Relaxed structures from a DFT study of iPrOH adsorbed on Ru(0001), with a quarter layer of O in hcp hollows (2×2)

They can include metastable forms and reference structures, such as a clean host or a free molecule. Learned potentials proposed many of the starting structures, and made any amorphous part.

A slab (C3H8O5Ru64), relaxed in r2SCAN+rVV10 with the first 32 atoms held:
80
Lattice="10.788 0 0 -5.394 9.3427 0 0 0 28" pbc="T T F"
Ru 0 1.557 5
Ru 2.697 1.557 5
Ru 5.394 1.557 5
Ru 8.091 1.557 5
Ru -1.349 3.893 5
Ru 1.349 3.893 5
Ru 4.045 3.893 5
Ru 6.743 3.893 5
Ru -2.697 6.229 5
Ru 0 6.229 5
Ru 2.697 6.229 5
Ru 5.394 6.229 5
Ru -4.045 8.564 5
Ru -1.349 8.564 5
Ru 1.349 8.564 5
Ru 4.045 8.564 5
Ru 1.349 0.779 7.126
Ru 4.045 0.779 7.126
Ru 6.743 0.779 7.126
Ru 9.44 0.779 7.126
Ru 0 3.114 7.126
Ru 2.697 3.114 7.126
Ru 5.394 3.114 7.126
Ru 8.091 3.114 7.126
Ru -1.349 5.45 7.126
Ru 1.349 5.45 7.126
Ru 4.045 5.45 7.126
Ru 6.743 5.45 7.126
Ru -2.697 7.786 7.126
Ru 0 7.786 7.126
Ru 2.697 7.786 7.126
Ru 5.394 7.786 7.126
Ru 0.007 1.553 9.216
Ru 5.403 1.552 9.213
Ru -2.689 6.224 9.212
Ru 2.704 6.227 9.215
Ru 2.7 1.532 9.268
Ru 8.094 1.527 9.273
Ru -1.32 3.904 9.274
Ru 1.328 3.905 9.271
Ru 4.069 3.905 9.272
Ru 6.72 3.909 9.267
Ru 0.005 6.198 9.272
Ru 5.4 6.2 9.273
Ru -4.018 8.574 9.274
Ru -1.373 8.574 9.265
Ru 1.376 8.578 9.272
Ru 4.019 8.58 9.27
Ru 3.978 0.72 11.34
Ru 2.709 3.108 11.304
Ru 8.09 3.113 11.267
Ru 5.408 3.205 11.347
Ru 0.002 7.786 11.266
Ru 5.391 7.786 11.267
Ru 1.429 0.716 11.356
Ru 6.817 0.736 11.373
Ru 9.36 0.737 11.366
Ru -0.008 3.202 11.356
Ru -1.264 5.401 11.364
Ru 1.271 5.416 11.355
Ru 4.136 5.415 11.355
Ru 6.668 5.405 11.363
Ru -2.695 7.872 11.361
Ru 2.695 7.88 11.365
O 0.014 1.556 12.491
O 5.365 1.573 12.522
O -2.691 6.225 12.496
O 2.708 6.23 12.496
O 2.816 2.854 13.477
H 3.672 2.462 13.71
H 1.719 4.463 14.041
H 4.108 4.984 14.432
C 2.354 3.736 14.553
H 0.723 2.405 14.985
C 3.541 4.426 15.18
C 1.533 2.907 15.515
H 4.202 3.697 15.659
H 3.205 5.128 15.945
H 2.156 2.152 16.003
H 1.106 3.549 16.288

A slab (C3H8O5Ru64), relaxed in r2SCAN+rVV10 with the first 32 atoms held:
80
Lattice="10.788 0 0 -5.394 9.3427 0 0 0 28" pbc="T T F"
Ru 0 1.557 5
Ru 2.697 1.557 5
Ru 5.394 1.557 5
Ru 8.091 1.557 5
Ru -1.349 3.893 5
Ru 1.349 3.893 5
Ru 4.045 3.893 5
Ru 6.743 3.893 5
Ru -2.697 6.229 5
Ru 0 6.229 5
Ru 2.697 6.229 5
Ru 5.394 6.229 5
Ru -4.045 8.564 5
Ru -1.349 8.564 5
Ru 1.349 8.564 5
Ru 4.045 8.564 5
Ru 1.349 0.779 7.126
Ru 4.045 0.779 7.126
Ru 6.743 0.779 7.126
Ru 9.44 0.779 7.126
Ru 0 3.114 7.126
Ru 2.697 3.114 7.126
Ru 5.394 3.114 7.126
Ru 8.091 3.114 7.126
Ru -1.349 5.45 7.126
Ru 1.349 5.45 7.126
Ru 4.045 5.45 7.126
Ru 6.743 5.45 7.126
Ru -2.697 7.786 7.126
Ru 0 7.786 7.126
Ru 2.697 7.786 7.126
Ru 5.394 7.786 7.126
Ru 0.005 1.552 9.214
Ru 5.402 1.553 9.215
Ru -2.691 6.224 9.212
Ru 2.704 6.226 9.215
Ru 2.704 1.532 9.268
Ru 8.098 1.527 9.273
Ru -1.323 3.905 9.27
Ru 1.328 3.908 9.269
Ru 4.069 3.901 9.274
Ru 6.717 3.907 9.27
Ru 0.004 6.2 9.272
Ru 5.398 6.198 9.272
Ru -4.018 8.571 9.269
Ru -1.373 8.578 9.27
Ru 1.378 8.576 9.274
Ru 4.021 8.581 9.269
Ru 1.427 0.715 11.343
Ru 2.685 3.108 11.303
Ru 8.09 3.113 11.267
Ru -0.012 3.205 11.347
Ru 0.002 7.787 11.267
Ru 5.392 7.786 11.265
Ru 3.975 0.721 11.353
Ru 6.831 0.732 11.367
Ru 9.374 0.741 11.373
Ru 5.404 3.203 11.356
Ru -1.265 5.401 11.363
Ru 1.267 5.419 11.353
Ru 4.134 5.411 11.357
Ru 6.667 5.406 11.363
Ru -2.699 7.872 11.361
Ru 2.699 7.879 11.366
O 0.043 1.572 12.522
O 5.393 1.556 12.491
O -2.69 6.225 12.496
O 2.701 6.228 12.496
O 2.574 2.872 13.475
H 1.72 2.487 13.726
H 3.747 4.423 14.043
H 1.394 5.041 14.492
C 3.092 3.714 14.556
H 4.674 2.309 14.93
C 1.946 4.441 15.218
C 3.898 2.836 15.486
H 1.262 3.731 15.692
H 3.255 2.1 15.976
H 2.326 5.108 15.994
H 4.37 3.446 16.259

A slab (C3H8O5Ru64), relaxed in r2SCAN+rVV10 with the first 32 atoms held:
80
Lattice="10.788 0 0 -5.394 9.3427 0 0 0 28" pbc="T T F"
Ru 0 1.557 5
Ru 2.697 1.557 5
Ru 5.394 1.557 5
Ru 8.091 1.557 5
Ru -1.349 3.893 5
Ru 1.349 3.893 5
Ru 4.045 3.893 5
Ru 6.743 3.893 5
Ru -2.697 6.229 5
Ru 0 6.229 5
Ru 2.697 6.229 5
Ru 5.394 6.229 5
Ru -4.045 8.564 5
Ru -1.349 8.564 5
Ru 1.349 8.564 5
Ru 4.045 8.564 5
Ru 1.349 0.779 7.126
Ru 4.045 0.779 7.126
Ru 6.743 0.779 7.126
Ru 9.44 0.779 7.126
Ru 0 3.114 7.126
Ru 2.697 3.114 7.126
Ru 5.394 3.114 7.126
Ru 8.091 3.114 7.126
Ru -1.349 5.45 7.126
Ru 1.349 5.45 7.126
Ru 4.045 5.45 7.126
Ru 6.743 5.45 7.126
Ru -2.697 7.786 7.126
Ru 0 7.786 7.126
Ru 2.697 7.786 7.126
Ru 5.394 7.786 7.126
Ru 0.005 1.553 9.213
Ru 5.401 1.553 9.216
Ru -2.691 6.224 9.212
Ru 2.704 6.226 9.216
Ru 2.705 1.534 9.269
Ru 8.098 1.528 9.273
Ru -1.323 3.905 9.27
Ru 1.33 3.908 9.272
Ru 4.067 3.901 9.278
Ru 6.717 3.906 9.269
Ru 0.005 6.199 9.272
Ru 5.398 6.198 9.271
Ru -4.018 8.569 9.265
Ru -1.373 8.578 9.27
Ru 1.378 8.577 9.273
Ru 4.021 8.582 9.268
Ru 1.425 0.711 11.336
Ru 2.683 3.109 11.315
Ru 8.091 3.113 11.267
Ru -0.013 3.206 11.347
Ru 0.002 7.787 11.267
Ru 5.392 7.786 11.264
Ru 3.974 0.721 11.355
Ru 6.832 0.732 11.366
Ru 9.375 0.742 11.372
Ru 5.403 3.201 11.356
Ru -1.266 5.401 11.363
Ru 1.267 5.42 11.355
Ru 4.133 5.411 11.357
Ru 6.666 5.406 11.361
Ru -2.699 7.871 11.36
Ru 2.7 7.882 11.364
O 0.046 1.571 12.527
O 5.394 1.554 12.487
O -2.69 6.225 12.495
O 2.704 6.236 12.493
O 2.482 2.805 13.506
H 1.641 2.316 13.559
H 4.469 4.439 14.031
H 1.996 4.708 14.178
C 2.481 3.811 14.575
C 3.92 4.1 14.915
H 4.411 3.203 15.3
H 0.654 3.036 15.431
C 1.683 3.252 15.732
H 3.973 4.89 15.665
H 2.143 2.336 16.11
H 1.647 3.981 16.542

A slab (C3H8O5Ru64), relaxed in r2SCAN+rVV10 with the first 32 atoms held:
80
Lattice="10.788 0 0 -5.394 9.3427 0 0 0 28" pbc="T T F"
Ru 0 1.557 5
Ru 2.697 1.557 5
Ru 5.394 1.557 5
Ru 8.091 1.557 5
Ru -1.349 3.893 5
Ru 1.349 3.893 5
Ru 4.045 3.893 5
Ru 6.743 3.893 5
Ru -2.697 6.229 5
Ru 0 6.229 5
Ru 2.697 6.229 5
Ru 5.394 6.229 5
Ru -4.045 8.564 5
Ru -1.349 8.564 5
Ru 1.349 8.564 5
Ru 4.045 8.564 5
Ru 1.349 0.779 7.126
Ru 4.045 0.779 7.126
Ru 6.743 0.779 7.126
Ru 9.44 0.779 7.126
Ru 0 3.114 7.126
Ru 2.697 3.114 7.126
Ru 5.394 3.114 7.126
Ru 8.091 3.114 7.126
Ru -1.349 5.45 7.126
Ru 1.349 5.45 7.126
Ru 4.045 5.45 7.126
Ru 6.743 5.45 7.126
Ru -2.697 7.786 7.126
Ru 0 7.786 7.126
Ru 2.697 7.786 7.126
Ru 5.394 7.786 7.126
Ru 0.006 1.552 9.217
Ru 5.401 1.553 9.215
Ru -2.691 6.225 9.215
Ru 2.704 6.226 9.216
Ru 2.703 1.528 9.271
Ru 8.096 1.527 9.272
Ru -1.32 3.903 9.271
Ru 1.322 3.907 9.268
Ru 4.074 3.904 9.274
Ru 6.717 3.908 9.271
Ru 0.004 6.198 9.272
Ru 5.398 6.197 9.272
Ru -4.015 8.576 9.268
Ru -1.373 8.579 9.269
Ru 1.377 8.575 9.274
Ru 4.019 8.579 9.266
Ru 2.695 3.115 11.265
Ru 8.092 3.115 11.266
Ru -0.001 7.785 11.266
Ru 5.396 7.789 11.282
Ru 1.438 0.739 11.355
Ru 3.969 0.735 11.363
Ru 6.827 0.73 11.364
Ru 9.359 0.739 11.357
Ru -0.001 3.201 11.365
Ru 5.394 3.202 11.364
Ru -1.264 5.4 11.364
Ru 1.269 5.404 11.362
Ru 4.127 5.395 11.361
Ru 6.67 5.401 11.359
Ru -2.689 7.873 11.355
Ru 2.691 7.874 11.36
O 0.011 1.55 12.519
O 5.4 1.552 12.493
O -2.692 6.225 12.496
O 2.698 6.224 12.489
H 5.424 7.853 13.21
H 10.189 0.585 14.179
H 1.684 0.049 14.298
C 5.352 8.088 14.355
H -3.326 7.681 14.547
O 4.423 9.107 14.541
H 3.825 6.603 14.634
H 5.485 5.983 14.75
C -4.038 8.471 14.79
C 4.831 6.823 14.989
H -4.038 8.635 15.87
H 4.804 6.953 16.074

A slab (C3H8O5Ru64), relaxed in rev-vdW-DF2 with the first 32 atoms held:
80
Lattice="10.8452 0 0 -5.4226 9.3922 0 0 0 28.1484" pbc="T T F"
Ru 0 1.565 5.027
Ru 2.711 1.565 5.027
Ru 5.423 1.565 5.027
Ru 8.134 1.565 5.027
Ru -1.356 3.914 5.027
Ru 1.356 3.914 5.027
Ru 4.066 3.914 5.027
Ru 6.779 3.914 5.027
Ru -2.711 6.262 5.027
Ru 0 6.262 5.027
Ru 2.711 6.262 5.027
Ru 5.423 6.262 5.027
Ru -4.066 8.609 5.027
Ru -1.356 8.609 5.027
Ru 1.356 8.609 5.027
Ru 4.066 8.609 5.027
Ru 1.356 0.783 7.164
Ru 4.066 0.783 7.164
Ru 6.779 0.783 7.164
Ru 9.49 0.783 7.164
Ru 0 3.131 7.164
Ru 2.711 3.131 7.164
Ru 5.423 3.131 7.164
Ru 8.134 3.131 7.164
Ru -1.356 5.479 7.164
Ru 1.356 5.479 7.164
Ru 4.066 5.479 7.164
Ru 6.779 5.479 7.164
Ru -2.711 7.827 7.164
Ru 0 7.827 7.164
Ru 2.711 7.827 7.164
Ru 5.423 7.827 7.164
Ru 2.718 1.543 9.316
Ru 8.14 1.538 9.32
Ru 0.005 1.561 9.265
Ru 5.43 1.561 9.266
Ru -1.333 3.926 9.316
Ru 1.337 3.928 9.317
Ru 4.088 3.922 9.323
Ru 6.753 3.926 9.317
Ru 0.003 6.235 9.318
Ru 5.425 6.233 9.319
Ru -2.706 6.258 9.263
Ru 2.718 6.26 9.266
Ru -4.042 8.616 9.315
Ru -1.379 8.623 9.316
Ru 1.383 8.621 9.32
Ru 4.044 8.626 9.316
Ru 8.133 3.13 11.329
Ru 0.002 7.829 11.329
Ru 5.42 7.827 11.327
Ru 1.431 0.719 11.401
Ru 3.998 0.726 11.412
Ru 6.866 0.736 11.427
Ru 9.426 0.748 11.432
Ru 2.697 3.126 11.369
Ru -0.015 3.219 11.405
Ru 5.432 3.217 11.416
Ru -1.274 5.431 11.422
Ru 4.153 5.441 11.416
Ru 6.704 5.437 11.422
Ru 1.276 5.451 11.411
Ru -2.714 7.91 11.42
Ru 2.713 7.918 11.425
O 0.044 1.581 12.591
O 5.422 1.564 12.557
O -2.704 6.258 12.563
O 2.714 6.261 12.563
O 2.568 2.866 13.55
H 1.701 2.464 13.773
H 3.68 4.465 14.152
H 1.286 5.01 14.546
C 3.032 3.728 14.651
H 4.659 2.367 15.061
C 1.843 4.42 15.288
C 3.847 2.872 15.602
H 1.162 3.683 15.746
H 3.213 2.109 16.082
H 2.185 5.101 16.081
H 4.285 3.501 16.391

A slab (C3H8O5Ru64), relaxed in vdW-DF2 with the first 32 atoms held:
80
Lattice="11.1785 0 0 -5.5893 9.6809 0 0 0 29.0136" pbc="T T F"
Ru 0 1.613 5.181
Ru 2.795 1.613 5.181
Ru 5.589 1.613 5.181
Ru 8.384 1.613 5.181
Ru -1.398 4.034 5.181
Ru 1.398 4.034 5.181
Ru 4.191 4.034 5.181
Ru 6.987 4.034 5.181
Ru -2.795 6.455 5.181
Ru 0 6.455 5.181
Ru 2.795 6.455 5.181
Ru 5.589 6.455 5.181
Ru -4.191 8.874 5.181
Ru -1.398 8.874 5.181
Ru 1.398 8.874 5.181
Ru 4.191 8.874 5.181
Ru 1.398 0.807 7.384
Ru 4.191 0.807 7.384
Ru 6.987 0.807 7.384
Ru 9.782 0.807 7.384
Ru 0 3.227 7.384
Ru 2.795 3.227 7.384
Ru 5.589 3.227 7.384
Ru 8.384 3.227 7.384
Ru -1.398 5.647 7.384
Ru 1.398 5.647 7.384
Ru 4.191 5.647 7.384
Ru 6.987 5.647 7.384
Ru -2.795 8.068 7.384
Ru 0 8.068 7.384
Ru 2.795 8.068 7.384
Ru 5.589 8.068 7.384
Ru 0.004 1.609 9.542
Ru 5.596 1.609 9.543
Ru -2.79 6.451 9.539
Ru 2.801 6.452 9.542
Ru 2.801 1.587 9.609
Ru 8.391 1.58 9.61
Ru -1.369 4.049 9.606
Ru 1.375 4.05 9.607
Ru 4.217 4.044 9.613
Ru 6.957 4.05 9.604
Ru 0.003 6.422 9.608
Ru 5.592 6.42 9.608
Ru -4.161 8.884 9.606
Ru -1.426 8.891 9.604
Ru 1.431 8.889 9.61
Ru 4.164 8.893 9.605
Ru 2.782 3.224 11.71
Ru 8.383 3.226 11.668
Ru 0.002 8.07 11.669
Ru 5.587 8.069 11.668
Ru 1.489 0.735 11.761
Ru 4.111 0.74 11.767
Ru 7.089 0.752 11.784
Ru 9.702 0.762 11.788
Ru -0.016 3.332 11.76
Ru 5.602 3.329 11.768
Ru -1.303 5.592 11.778
Ru 1.301 5.612 11.766
Ru 4.295 5.602 11.77
Ru 6.899 5.598 11.777
Ru -2.797 8.165 11.776
Ru 2.797 8.174 11.783
O 0.041 1.629 12.928
O 5.59 1.612 12.902
O -2.788 6.45 12.908
O 2.8 6.446 12.906
O 2.651 3.04 13.993
H 1.812 2.649 14.301
H 4.111 4.324 14.609
C 3.359 3.724 15.122
H 1.949 5.37 15.193
H 4.698 2.043 15.381
C 2.378 4.628 15.867
C 4.032 2.659 15.987
H 1.572 4.04 16.317
H 3.285 2.015 16.462
H 2.899 5.154 16.671
H 4.618 3.138 16.776
